Relaxed structures: Im-3m W(110) on Pm-3m TiTc(110)

2 cells of W(110) on 1 of TiTc(110), with [001] along [001]; the film is strained by −2.2% and −2.2% in the plane and +1.9% along its normal. The learned potential PET-MAD placed the film on the substrate, for up to three pairs of terminations. DFT then relaxed up to 6 Å on each side of the interface, with the rest of the substrate held and the rest of the film rigid, and the same atoms of each slab alone.

The interface (Tc6Ti6W12), relaxed in r2SCAN+rVV10:
24
Lattice="3.088 0 0 0 4.3672 0 0 0 38.4" pbc="T T F"
Tc 1.546 4.365 7.025
Ti 0.002 2.178 7.087
Tc 1.547 2.183 9.154
Ti 0.004 4.366 9.173
Ti 3.086 2.183 11.333
Tc 1.544 4.367 11.33
Ti 3.086 0 13.502
Tc 1.542 2.184 13.496
Tc 1.542 0 15.688
Ti 3.086 2.184 15.658
Ti 3.086 0 17.8
Tc 1.542 2.183 17.922
W 1.542 0 20.137
W 3.086 2.184 20.057
W 3.086 0.001 22.369
W 1.542 2.184 22.384
W 3.085 2.184 24.647
W 1.542 0.001 24.653
W 3.086 0.001 26.925
W 1.542 2.185 26.925
W 0.001 2.183 29.188
W 1.545 4.366 29.188
W 1.552 2.181 31.386
W 0.008 4.365 31.386

The strained slab of Im-3m W(110) alone (W12), relaxed in r2SCAN+rVV10:
12
Lattice="3.088 0 0 0 4.3672 0 0 0 25.6" pbc="T T F"
W 1.548 0.001 7.165
W 0.004 2.184 7.165
W 3.087 0.001 9.385
W 1.542 2.185 9.385
W 1.541 0.003 11.665
W 3.085 2.186 11.665
W 3.084 0.003 13.939
W 1.54 2.187 13.939
W 1.543 0.001 16.202
W 3.087 2.185 16.202
W 0.005 0 18.4
W 1.55 2.183 18.4
